Relaxed structures from a DFT study of Al substituting for Ni at the Σ3 (112)[1-10] symmetric tilt grain boundary in CsCl-type NiAl

They can include metastable forms and reference structures, such as a clean host or a free molecule. Learned potentials proposed many of the starting structures, and made any amorphous part.

A slab (89 Al and 87 Ni atoms), relaxed in r2SCAN with the first 24 atoms held:
176
Lattice="8.0999 4.9602 0 -8.0999 4.9602 0 0 0 37.57" pbc="T T F"
Al -3.037 2.486 18.064
Al 1.013 2.486 18.064
Ni -7.087 4.933 18.107
Ni -3.037 4.933 18.107
Ni 1.013 4.933 18.107
Ni 5.063 4.933 18.107
Al -3.037 7.446 18.064
Al 1.013 7.446 18.064
Al -1.012 0.849 19.371
Ni -5.062 3.335 19.375
Ni -1.012 3.335 19.375
Ni 3.038 3.335 19.375
Al -5.062 5.809 19.371
Al -1.012 5.809 19.371
Al 3.038 5.809 19.371
Ni -1.012 8.295 19.375
Ni -7.087 4.955 20.629
Ni -3.037 4.955 20.629
Ni 1.013 4.955 20.629
Ni 5.063 4.955 20.629
Al -3.037 2.508 20.678
Al 1.013 2.507 20.678
Al -3.037 7.468 20.678
Al 1.013 7.468 20.678
Al 3.037 5.569 5.778
Al -3.05 4.118 6.493
Al 0.929 4.089 6.467
Al 5.146 4.089 6.466
Al 1.024 9.077 6.491
Ni 1.022 6.539 6.578
Ni 5.052 6.54 6.578
Ni 1.025 1.593 6.68
Ni -3.051 6.553 6.679
Al -1.024 2.478 7.524
Al 3.037 2.53 7.521
Al -1.001 7.438 7.522
Ni -5.064 5.011 7.642
Ni -1.015 4.99 7.625
Ni 7.089 4.991 7.624
Al 3.037 7.489 7.562
Ni -3.047 3.261 8.797
Ni 0.975 3.267 8.808
Ni 5.101 3.267 8.807
Al 1.061 5.744 8.783
Al 5.015 5.744 8.783
Ni 1.023 8.222 8.797
Al 1.008 0.79 8.854
Al -3.032 5.751 8.853
Ni -1.025 1.665 9.947
Al -1.022 4.134 9.94
Al 3.038 4.14 9.891
Ni -5.061 6.648 9.938
Ni -0.998 6.625 9.946
Al -1.002 9.094 9.941
Al -5.062 4.147 9.953
Ni 3.038 6.644 9.992
Al -3.036 2.468 11.136
Al 1.007 2.464 11.135
Ni 1.022 4.942 11.093
Ni 5.056 4.942 11.092
Al -3.031 7.424 11.133
Al 1.012 7.428 11.135
Ni -7.086 4.937 11.16
Ni -3.037 4.937 11.159
Al -1.021 0.818 12.29
Ni -5.062 3.289 12.288
Ni -1.012 3.293 12.281
Ni 3.038 3.291 12.259
Al -5.062 5.786 12.293
Al -1.002 5.778 12.289
Al 3.039 5.772 12.297
Ni -1.011 8.253 12.282
Al 1.017 4.135 13.448
Al 5.059 4.136 13.448
Ni 1.007 1.658 13.481
Al -3.034 4.133 13.47
Ni -3.031 6.619 13.481
Ni 1.018 6.618 13.48
Ni 5.059 6.617 13.481
Al 1.011 9.093 13.47
Al -1.013 2.48 14.643
Al 3.038 2.48 14.635
Ni -5.061 4.959 14.623
Ni -1.006 4.964 14.623
Ni 3.039 4.961 14.628
Ni 7.083 4.965 14.624
Al -1.01 7.44 14.644
Al 3.038 7.437 14.649
Al 1.012 0.827 15.805
Ni -3.036 3.325 15.794
Ni 1.015 3.324 15.784
Ni 5.062 3.324 15.784
Al -3.036 5.787 15.805
Al 1.014 5.787 15.805
Al 5.062 5.787 15.805
Ni 1.013 8.285 15.794
Ni -1.013 1.65 17.017
Al -5.062 4.141 16.984
Al -1.011 4.14 16.983
Al 3.038 4.139 16.984
Ni -5.062 6.611 17.015
Ni -1.012 6.61 17.017
Ni 3.038 6.611 17.019
Al -1.013 9.1 16.983
Ni -1.012 1.668 21.723
Ni -5.062 6.629 21.724
Ni -1.012 6.629 21.723
Ni 3.038 6.629 21.723
Al -5.062 4.16 21.757
Al -1.012 4.16 21.757
Al 3.038 4.16 21.757
Al -1.012 9.12 21.757
Al 1.013 0.85 22.933
Al -3.037 5.81 22.933
Al 1.013 5.81 22.933
Al 5.063 5.81 22.933
Ni -3.036 3.346 22.957
Ni 1.013 3.346 22.957
Ni 5.063 3.347 22.957
Ni 1.013 8.306 22.957
Al -1.012 2.503 24.09
Al 3.038 2.503 24.09
Ni -5.061 4.99 24.106
Ni -1.012 4.99 24.106
Ni 3.038 4.99 24.106
Ni 7.088 4.99 24.106
Al -1.012 7.463 24.09
Al 3.038 7.464 24.09
Ni 1.013 1.689 25.272
Al -3.037 4.169 25.287
Al 1.013 4.169 25.287
Al 5.063 4.169 25.287
Ni -3.037 6.649 25.272
Ni 1.013 6.649 25.272
Ni 5.063 6.649 25.272
Al 1.013 9.129 25.287
Al -1.012 0.849 26.434
Ni -5.062 3.314 26.431
Ni -1.012 3.314 26.431
Ni 3.038 3.314 26.431
Al -5.062 5.809 26.434
Al -1.012 5.809 26.434
Al 3.038 5.809 26.434
Ni -1.012 8.274 26.431
Al -3.037 2.522 27.634
Al 1.013 2.522 27.634
Ni -7.087 5.019 27.626
Ni -3.037 5.019 27.626
Ni 1.013 5.019 27.626
Ni 5.063 5.019 27.626
Al -3.037 7.482 27.634
Al 1.013 7.482 27.634
Al -5.063 4.145 28.73
Al -1.012 4.145 28.73
Al 3.037 4.145 28.73
Al -1.013 9.105 28.73
Ni -1.012 1.666 28.764
Ni -5.062 6.626 28.764
Ni -1.013 6.626 28.764
Ni 3.038 6.626 28.764
Ni -3.038 3.359 29.967
Ni 1.012 3.359 29.967
Ni 5.061 3.359 29.967
Ni 1.011 8.319 29.967
Al 1.012 0.858 30.068
Al -3.038 5.818 30.068
Al 1.012 5.818 30.068
Al 5.062 5.818 30.068
Ni -5.063 4.914 30.918
Ni -1.013 4.914 30.918
Ni 3.037 4.914 30.918
Ni 7.087 4.914 30.918
Al -1.013 2.483 31.067
Al 3.037 2.483 31.067
Al -1.013 7.443 31.067
Al 3.037 7.443 31.067

A slab (89 Al and 87 Ni atoms), relaxed in r2SCAN with the first 24 atoms held:
176
Lattice="8.0999 4.9602 0 -8.0999 4.9602 0 0 0 37.57" pbc="T T F"
Al -3.037 2.486 18.064
Al 1.013 2.486 18.064
Ni -7.087 4.933 18.107
Ni -3.037 4.933 18.107
Ni 1.013 4.933 18.107
Ni 5.063 4.933 18.107
Al -3.037 7.446 18.064
Al 1.013 7.446 18.064
Al -1.012 0.849 19.371
Ni -5.062 3.335 19.375
Ni -1.012 3.335 19.375
Ni 3.038 3.335 19.375
Al -5.062 5.809 19.371
Al -1.012 5.809 19.371
Al 3.038 5.809 19.371
Ni -1.012 8.295 19.375
Ni -7.087 4.955 20.629
Ni -3.037 4.955 20.629
Ni 1.013 4.955 20.629
Ni 5.063 4.955 20.629
Al -3.037 2.508 20.678
Al 1.013 2.507 20.678
Al -3.037 7.468 20.678
Al 1.013 7.468 20.678
Al -3.036 4.101 6.501
Al 1.014 4.101 6.501
Al 5.064 4.101 6.501
Al 1.014 9.061 6.501
Ni 1.014 1.572 6.648
Ni -3.036 6.532 6.648
Ni 1.014 6.532 6.648
Ni 5.064 6.532 6.648
Al -1.011 2.477 7.499
Al 3.039 2.477 7.499
Al -1.011 7.437 7.499
Al 3.039 7.437 7.499
Ni -5.062 4.979 7.602
Ni -1.012 4.979 7.602
Ni 3.038 4.979 7.602
Ni 7.088 4.979 7.602
Al 1.014 0.804 8.838
Ni -3.035 3.285 8.803
Ni 1.015 3.284 8.803
Ni 5.065 3.285 8.803
Al -3.036 5.765 8.837
Al 1.014 5.765 8.837
Al 5.064 5.765 8.838
Ni 1.015 8.245 8.803
Ni -1.01 1.68 9.944
Al -5.06 4.144 9.933
Al -1.01 4.144 9.933
Al 3.04 4.144 9.933
Ni -5.06 6.64 9.944
Ni -1.01 6.64 9.944
Ni 3.04 6.64 9.944
Al -1.01 9.104 9.933
Al -3.035 2.47 11.134
Al 1.015 2.47 11.134
Ni -7.085 4.941 11.143
Ni -3.035 4.941 11.142
Ni 1.015 4.941 11.142
Ni 5.065 4.941 11.142
Al -3.035 7.43 11.134
Al 1.015 7.43 11.134
Al -1.01 0.828 12.29
Ni -5.06 3.301 12.277
Ni -1.01 3.301 12.277
Ni 3.04 3.301 12.277
Al -5.06 5.788 12.29
Al -1.01 5.788 12.29
Al 3.04 5.788 12.29
Ni -1.01 8.261 12.277
Ni 1.015 1.664 13.479
Al -3.035 4.138 13.464
Al 1.014 4.138 13.464
Al 5.065 4.138 13.464
Ni -3.035 6.624 13.479
Ni 1.015 6.624 13.48
Ni 5.065 6.624 13.479
Al 1.014 9.098 13.464
Al -1.01 2.483 14.643
Al 3.039 2.483 14.643
Ni -5.06 4.967 14.626
Ni -1.01 4.967 14.627
Ni 3.039 4.967 14.626
Ni 7.089 4.967 14.627
Al -1.01 7.443 14.643
Al 3.04 7.443 14.643
Al 1.014 0.83 15.805
Ni -3.036 3.326 15.788
Ni 1.015 3.326 15.788
Ni 5.064 3.326 15.788
Al -3.036 5.79 15.806
Al 1.014 5.79 15.805
Al 5.064 5.79 15.805
Ni 1.015 8.286 15.788
Ni -1.012 1.651 17.017
Al -5.061 4.141 16.984
Al -1.011 4.141 16.985
Al 3.038 4.141 16.984
Ni -5.062 6.612 17.017
Ni -1.012 6.612 17.017
Ni 3.038 6.612 17.017
Al -1.011 9.101 16.985
Ni -1.012 1.669 21.727
Ni -5.064 6.626 21.725
Ni -1.012 6.629 21.722
Ni 3.041 6.626 21.725
Al -5.061 4.157 21.756
Al -1.012 4.158 21.757
Al 3.038 4.157 21.756
Al -1.012 9.122 21.764
Al 1.008 0.847 22.941
Al -3.037 5.806 22.929
Al 1.014 5.806 22.929
Al 5.068 5.807 22.941
Ni -3.033 3.343 22.953
Ni 1.009 3.343 22.953
Ni 5.059 3.343 22.959
Ni 1.018 8.303 22.96
Al -1.012 2.498 24.103
Al 3.032 2.497 24.091
Ni -5.059 4.982 24.101
Ni -1.012 4.988 24.104
Ni 3.036 4.982 24.101
Ni 7.089 4.981 24.134
Al -1.012 7.461 24.087
Al 3.045 7.457 24.091
Ni 1.011 1.681 25.29
Al -3.032 4.156 25.28
Al 1.009 4.156 25.28
Al 5.055 4.162 25.292
Ni -3.042 6.64 25.259
Ni 1.018 6.641 25.259
Ni 5.066 6.641 25.291
Al 1.022 9.122 25.292
Ni -5.045 3.296 26.436
Ni 3.021 3.296 26.436
Al -5.058 5.791 26.432
Al -1.012 5.809 26.429
Al 3.034 5.79 26.431
Ni -1.012 8.278 26.423
Al -1.011 0.853 26.46
Ni -1.012 3.321 26.46
Ni -7.075 5.006 27.64
Ni -3.024 4.994 27.604
Ni 1.001 4.995 27.604
Ni 5.053 5.005 27.639
Al -3.043 7.47 27.613
Al 1.019 7.471 27.614
Al -3.024 2.511 27.666
Al 1.001 2.511 27.666
Al -5.045 4.118 28.738
Al 3.021 4.117 28.738
Ni -5.061 6.6 28.747
Ni -1.012 6.648 28.738
Ni 3.038 6.6 28.747
Al -1.012 9.104 28.719
Ni -1.011 1.686 28.818
Al -1.012 4.163 28.781
Ni 5.076 3.325 29.948
Ni 0.998 8.285 29.949
Ni -2.978 3.37 30.032
Ni 0.953 3.369 30.033
Al -3.044 5.825 29.99
Al 1.02 5.825 29.991
Al 1.021 0.827 30.076
Al 5.055 5.787 30.074
Ni 7.087 4.829 30.921
Ni -5.04 4.904 30.909
Ni 3.016 4.904 30.909
Al 3.04 2.472 31.057
Al -1.013 7.4 31.125
Al 3.036 7.432 31.057
Al -1.013 2.253 31.193
Al -1.014 4.765 31.486

A slab (88 Al and 88 Ni atoms), relaxed in r2SCAN with the first 24 atoms held:
176
Lattice="8.0999 4.9602 0 -8.0999 4.9602 0 0 0 37.57" pbc="T T F"
Al -3.037 2.486 18.064
Al 1.013 2.486 18.064
Ni -7.087 4.933 18.107
Ni -3.037 4.933 18.107
Ni 1.013 4.933 18.107
Ni 5.063 4.933 18.107
Al -3.037 7.446 18.064
Al 1.013 7.446 18.064
Al -1.012 0.849 19.371
Ni -5.062 3.335 19.375
Ni -1.012 3.335 19.375
Ni 3.038 3.335 19.375
Al -5.062 5.809 19.371
Al -1.012 5.809 19.371
Al 3.038 5.809 19.371
Ni -1.012 8.295 19.375
Ni -7.087 4.955 20.629
Ni -3.037 4.955 20.629
Ni 1.013 4.955 20.629
Ni 5.063 4.955 20.629
Al -3.037 2.508 20.678
Al 1.013 2.507 20.678
Al -3.037 7.468 20.678
Al 1.013 7.468 20.678
Ni -1.013 5.572 5.624
Al -2.965 4.141 6.422
Al 0.937 4.141 6.423
Al 5.057 4.114 6.478
Al 1.016 9.074 6.478
Ni 0.993 1.584 6.641
Ni 5.081 6.544 6.641
Ni -3.04 6.566 6.626
Ni 1.015 6.567 6.625
Al -1.013 2.468 7.539
Al 3.017 2.501 7.482
Al -1.013 7.434 7.467
Al 3.057 7.461 7.482
Ni -5.046 4.993 7.588
Ni 3.019 4.993 7.588
Ni 7.086 4.966 7.616
Ni -1.015 4.944 7.811
Al 1.016 0.811 8.827
Ni -3.044 3.303 8.772
Ni 1.019 3.303 8.771
Ni 5.061 3.291 8.786
Al -3.056 5.78 8.844
Al 1.03 5.779 8.843
Al 5.058 5.771 8.827
Ni 1.013 8.251 8.785
Al -5.064 4.152 9.924
Al 3.039 4.152 9.924
Ni -1.012 6.63 9.946
Ni -5.072 6.653 9.939
Ni 3.047 6.654 9.939
Al -1.012 9.093 9.932
Ni -1.012 1.659 9.96
Al -1.012 4.118 10.01
Al -3.037 2.477 11.129
Al 1.012 2.478 11.128
Ni -7.088 4.945 11.134
Ni 5.064 4.945 11.134
Al -3.038 7.437 11.128
Al 1.013 7.437 11.128
Ni -3.053 4.95 11.154
Ni 1.029 4.95 11.153
Al -1.012 0.821 12.295
Ni -5.062 3.312 12.273
Ni -1.012 3.289 12.305
Ni 3.038 3.312 12.273
Al -5.068 5.797 12.289
Al -1.012 5.786 12.298
Al 3.044 5.797 12.289
Ni -1.012 8.254 12.277
Ni 1.012 1.667 13.48
Al -3.039 4.142 13.469
Al 1.016 4.142 13.469
Al 5.064 4.142 13.461
Ni -3.04 6.628 13.478
Ni 1.016 6.629 13.478
Ni 5.064 6.627 13.48
Al 1.012 9.102 13.461
Al 3.038 2.489 14.642
Ni -5.065 4.975 14.626
Ni -1.012 4.966 14.633
Ni 3.042 4.975 14.626
Ni 7.088 4.964 14.629
Al -1.012 7.442 14.643
Al 3.039 7.449 14.642
Al -1.012 2.481 14.653
Al 1.012 0.831 15.806
Ni -3.038 3.328 15.792
Ni 1.015 3.328 15.791
Ni 5.064 3.327 15.787
Al -3.038 5.792 15.806
Al 1.014 5.792 15.806
Al 5.064 5.792 15.806
Ni 1.013 8.288 15.787
Ni -1.012 1.65 17.021
Al -5.063 4.143 16.984
Al -1.012 4.141 16.987
Al 3.039 4.143 16.984
Ni -5.063 6.613 17.016
Ni -1.012 6.61 17.016
Ni 3.038 6.613 17.016
Al -1.012 9.101 16.985
Ni -1.012 1.671 21.729
Ni -5.06 6.626 21.721
Ni -1.012 6.631 21.722
Ni 3.036 6.626 21.721
Al -5.061 4.158 21.756
Al -1.012 4.161 21.762
Al 3.037 4.158 21.756
Al -1.012 9.122 21.756
Al 1.015 0.849 22.93
Al -3.034 5.809 22.935
Al 1.01 5.809 22.934
Al 5.061 5.81 22.93
Ni -3.036 3.347 22.962
Ni 1.013 3.346 22.962
Ni 5.064 3.347 22.951
Ni 1.012 8.306 22.952
Al -1.012 2.511 24.104
Al 3.044 2.498 24.084
Ni -5.058 4.983 24.105
Ni -1.012 4.995 24.119
Ni 3.035 4.983 24.105
Ni 7.088 4.996 24.101
Al -1.012 7.465 24.09
Al 3.033 7.458 24.084
Ni 1.022 1.69 25.26
Al -3.033 4.168 25.297
Al 1.01 4.168 25.297
Al 5.066 4.167 25.278
Ni -3.03 6.646 25.274
Ni 1.006 6.645 25.274
Ni 5.054 6.65 25.26
Al 1.011 9.127 25.278
Al -1.012 0.859 26.423
Ni -5.071 3.299 26.417
Ni 3.047 3.299 26.417
Al -5.052 5.795 26.43
Al 3.029 5.795 26.43
Ni -1.012 8.282 26.432
Ni -1.012 3.335 26.471
Al -1.012 5.813 26.459
Al -3.041 2.513 27.618
Al 1.017 2.513 27.618
Ni -7.088 5.01 27.605
Ni 5.065 5.01 27.605
Al -3.028 7.476 27.632
Al 1.003 7.476 27.632
Ni -3.025 5.011 27.655
Ni 1.002 5.012 27.654
Ni -1.012 1.693 28.747
Al -5.078 4.129 28.715
Al 3.053 4.129 28.715
Ni -5.053 6.609 28.746
Ni 3.029 6.609 28.745
Al -1.012 9.137 28.72
Al -1.012 4.183 28.848
Ni -1.013 6.645 28.817
Ni -3.067 3.313 29.924
Ni 1.041 3.313 29.925
Ni 5.063 3.328 29.981
Ni 1.01 8.288 29.981
Al 1.034 0.835 30.051
Al -3.002 5.775 30.064
Al 0.978 5.775 30.063
Al 5.04 5.795 30.05
Ni -5.029 4.88 30.901
Ni 3.004 4.88 30.901
Ni 7.087 4.998 30.911
Al -1.013 2.512 31.007
Al -1.014 7.602 31.029
Al 3.046 2.445 31.064
Al 3.028 7.405 31.063
